Relaxed structures from a DFT study of these cases:
- the reaction CoBr* + Cl* + HBr(g) → CoBr2* + HCl(g) at a top Co atom (originally bonded to 5 Cl) on CoCl2(10-14)
- the reaction CoBr2* → Co vacancy + CoBr2(g) at a top Co atom (originally bonded to 5 Cl) on CoCl2(10-14)
- the reaction Co* + 2 Cl* → Co vacancy + CoCl2(g) at a top Co atom (originally bonded to 5 Cl) on CoCl2(10-14)
- the reaction Co* + 2 Cl* + 2 HBr(g) → Co vacancy + CoBr2(g) + 2 HCl(g) at a top Co atom (originally bonded to 5 Cl) on CoCl2(10-14)
- the etch reaction CoCl2(s) + 2 HBr(g) → CoBr2(g) + 2 HCl(g) of bulk CoCl2 (R-3m)
- a top Co atom (originally bonded to 5 Cl) carrying 1 Br (the surface has 1 Cl fewer) on CoCl2(10-14)
- a top Co atom (originally bonded to 5 Cl) carrying 2 Br (the surface has 2 Cl fewer) on CoCl2(10-14)

They can include metastable forms and reference structures, such as a clean host or a free molecule. Learned potentials proposed many of the starting structures, and made any amorphous part.

A slab (Br2Cl46Co24, net moment 72 μB), relaxed in r2SCAN+rVV10 with the first 18 atoms held:
72
Lattice="12.6963 0 0 4.9352 11.6979 0 0 0 27.5" pbc="T T F"
Cl 12.586 0.162 6.004
Cl 2.826 2.115 6
Cl 5.766 4.064 6.002
Cl 8.706 6.013 6.003
Cl 11.646 7.96 6.004
Cl 14.584 9.909 6.005
Cl 7.898 0.851 6.411
Cl 10.836 2.801 6.411
Cl 13.774 4.753 6.413
Cl 4.016 6.702 6.414
Cl 6.955 8.65 6.414
Cl 9.894 10.598 6.411
Co 10.335 0.365 6.519
Co 13.272 2.317 6.518
Co 3.514 4.268 6.518
Co 6.454 6.216 6.52
Co 9.395 8.165 6.52
Co 12.332 10.114 6.519
Co 7.794 1.009 8.822
Co 10.732 2.959 8.823
Co 13.667 4.914 8.827
Co 3.908 6.864 8.829
Co 6.849 8.809 8.828
Co 9.791 10.757 8.825
Cl 10.197 0.574 8.855
Cl 5.411 1.409 8.874
Cl 13.135 2.528 8.854
Cl 8.351 3.358 8.873
Cl 3.373 4.48 8.854
Cl 11.287 5.312 8.878
Cl 6.312 6.429 8.856
Cl 14.224 7.265 8.894
Cl 9.253 8.376 8.855
Cl 4.468 9.212 8.899
Cl 12.194 10.323 8.855
Cl 7.408 11.158 8.883
Cl 7.731 1.102 11.267
Co 5.35 1.508 11.32
Cl 2.951 1.944 11.291
Cl 10.669 3.05 11.266
Co 8.287 3.45 11.32
Cl 5.884 3.887 11.291
Cl 13.601 4.998 11.273
Co 11.22 5.402 11.324
Cl 8.818 5.83 11.298
Cl 3.848 6.947 11.279
Co 14.156 7.343 11.348
Cl 11.748 7.784 11.317
Cl 6.797 8.902 11.277
Co 4.412 9.294 11.348
Cl 14.707 9.729 11.341
Cl 9.732 10.854 11.273
Co 7.355 11.256 11.332
Cl 4.952 11.671 11.33
Co 2.829 2.179 13.629
Co 5.755 4.1 13.63
Co 8.689 6.022 13.639
Co 12.6 0.239 13.664
Cl 5.25 1.677 13.738
Cl 8.183 3.594 13.733
Cl 11.114 5.527 13.741
Cl 14.024 7.507 13.741
Co 11.61 7.959 13.666
Co 14.599 10.005 13.673
Cl 7.278 11.444 13.744
Br 4.375 9.373 13.937
Cl 10.346 0.479 14.108
Cl 3.508 4.331 14.141
Cl 13.284 2.391 14.158
Cl 6.444 6.241 14.162
Cl 9.356 8.172 14.16
Br 12.261 10.238 14.33

A slab (Br2Cl46Co24, net moment 72 μB), relaxed in r2SCAN+rVV10 with the first 18 atoms held:
72
Lattice="12.6963 0 0 4.9352 11.6979 0 0 0 27.5" pbc="T T F"
Cl 12.586 0.162 6.004
Cl 2.826 2.115 6
Cl 5.766 4.064 6.002
Cl 8.706 6.013 6.003
Cl 11.646 7.96 6.004
Cl 14.584 9.909 6.005
Cl 7.898 0.851 6.411
Cl 10.836 2.801 6.411
Cl 13.774 4.753 6.413
Cl 4.016 6.702 6.414
Cl 6.955 8.65 6.414
Cl 9.894 10.598 6.411
Co 10.335 0.365 6.519
Co 13.272 2.317 6.518
Co 3.514 4.268 6.518
Co 6.454 6.216 6.52
Co 9.395 8.165 6.52
Co 12.332 10.114 6.519
Co 7.795 1.006 8.82
Co 10.733 2.956 8.821
Co 13.672 4.906 8.825
Co 3.91 6.862 8.828
Co 6.85 8.808 8.829
Co 9.79 10.756 8.824
Cl 10.198 0.571 8.855
Cl 5.413 1.408 8.872
Cl 13.137 2.522 8.854
Cl 8.351 3.355 8.872
Cl 3.377 4.476 8.853
Cl 11.29 5.307 8.87
Cl 6.314 6.427 8.855
Cl 14.227 7.259 8.888
Cl 9.254 8.375 8.854
Cl 4.468 9.211 8.897
Cl 12.196 10.322 8.854
Cl 7.408 11.157 8.886
Cl 7.735 1.099 11.264
Co 5.354 1.506 11.316
Cl 2.956 1.938 11.294
Cl 10.67 3.049 11.263
Co 8.292 3.447 11.317
Cl 5.889 3.885 11.288
Cl 13.603 4.987 11.267
Co 11.218 5.403 11.312
Cl 8.819 5.832 11.288
Cl 3.852 6.943 11.273
Co 14.164 7.332 11.339
Cl 11.757 7.778 11.297
Cl 6.795 8.898 11.273
Co 4.409 9.295 11.345
Cl 14.704 9.717 11.337
Cl 9.74 10.85 11.267
Co 7.359 11.249 11.334
Cl 4.952 11.672 11.343
Co 2.857 2.162 13.633
Co 5.767 4.102 13.626
Co 8.689 6.041 13.626
Co 11.615 7.963 13.638
Co 12.617 0.229 13.683
Cl 5.271 1.663 13.733
Cl 8.186 3.61 13.728
Cl 11.113 5.533 13.729
Cl 14.031 7.468 13.741
Co 14.529 9.937 13.67
Cl 7.294 11.423 13.741
Br 4.354 9.377 13.926
Cl 3.527 4.319 14.141
Cl 9.368 8.186 14.148
Br 10.245 0.536 14.23
Cl 13.318 2.379 14.171
Cl 6.448 6.25 14.152
Cl 12.283 10.112 14.174

A slab (Br2Cl46Co24, net moment 72 μB), relaxed in r2SCAN+rVV10 with the first 18 atoms held:
72
Lattice="12.6963 0 0 4.9352 11.6979 0 0 0 27.5" pbc="T T F"
Cl 12.586 0.162 6.004
Cl 2.826 2.115 6
Cl 5.766 4.064 6.002
Cl 8.706 6.013 6.003
Cl 11.646 7.96 6.004
Cl 14.584 9.909 6.005
Cl 7.898 0.851 6.411
Cl 10.836 2.801 6.411
Cl 13.774 4.753 6.413
Cl 4.016 6.702 6.414
Cl 6.955 8.65 6.414
Cl 9.894 10.598 6.411
Co 10.335 0.365 6.519
Co 13.272 2.317 6.518
Co 3.514 4.268 6.518
Co 6.454 6.216 6.52
Co 9.395 8.165 6.52
Co 12.332 10.114 6.519
Co 7.793 1.01 8.821
Co 10.733 2.958 8.824
Co 13.667 4.914 8.826
Co 3.909 6.862 8.832
Co 6.847 8.813 8.825
Co 9.792 10.752 8.824
Cl 10.197 0.577 8.855
Cl 5.412 1.407 8.876
Cl 13.133 2.527 8.855
Cl 8.351 3.359 8.877
Cl 3.374 4.479 8.854
Cl 11.286 5.307 8.882
Cl 6.316 6.43 8.856
Cl 14.222 7.265 8.892
Cl 9.253 8.374 8.855
Cl 4.466 9.215 8.889
Cl 12.194 10.321 8.855
Cl 7.409 11.157 8.88
Cl 7.733 1.104 11.271
Co 5.354 1.5 11.319
Cl 2.954 1.931 11.296
Cl 10.665 3.047 11.272
Co 8.281 3.454 11.318
Cl 5.885 3.886 11.29
Cl 13.606 4.999 11.273
Co 11.227 5.396 11.329
Cl 8.823 5.83 11.298
Cl 3.849 6.957 11.276
Co 14.159 7.353 11.337
Cl 11.751 7.776 11.323
Cl 6.789 8.902 11.273
Co 4.404 9.311 11.333
Cl 14.697 9.738 11.339
Cl 9.734 10.847 11.269
Co 7.352 11.248 11.327
Cl 4.954 11.688 11.322
Co 2.844 2.158 13.634
Co 5.743 4.105 13.629
Co 8.653 6.016 13.636
Co 12.643 0.204 13.669
Cl 5.255 1.668 13.736
Cl 8.171 3.607 13.742
Cl 11.113 5.516 13.744
Cl 14.053 7.488 13.744
Co 11.585 7.923 13.67
Cl 4.325 9.46 13.748
Co 14.586 9.911 13.691
Cl 7.282 11.398 13.745
Cl 3.503 4.318 14.14
Cl 6.408 6.258 14.133
Cl 13.312 2.369 14.163
Cl 9.328 8.147 14.167
Br 10.304 0.501 14.305
Br 12.224 10.192 14.307
